Relaxed surfaces of GaSiSe (R-3m)

Miller indices refer to the conventional cell with roughly a = 3.8 Å, c = 33.2 Å. A slab's termination, or an adsorbate's site, needn't be the most stable one. Unless it was free, the lattice is the bulk crystal's, which may come from another functional.

A (0001) slab (2 Ga, 2 Se and 2 Si atoms), relaxed in r2SCAN+D4:
6
Lattice="3.8014 0 0 -1.9007 3.2921 0 0 0 21.756" pbc="T T F"
Se 0 0 6.971
Ga 0 2.195 8.098
Si 0 2.195 10.487
Si 1.901 1.097 11.269
Ga 1.901 1.097 13.658
Se 0 0 14.785
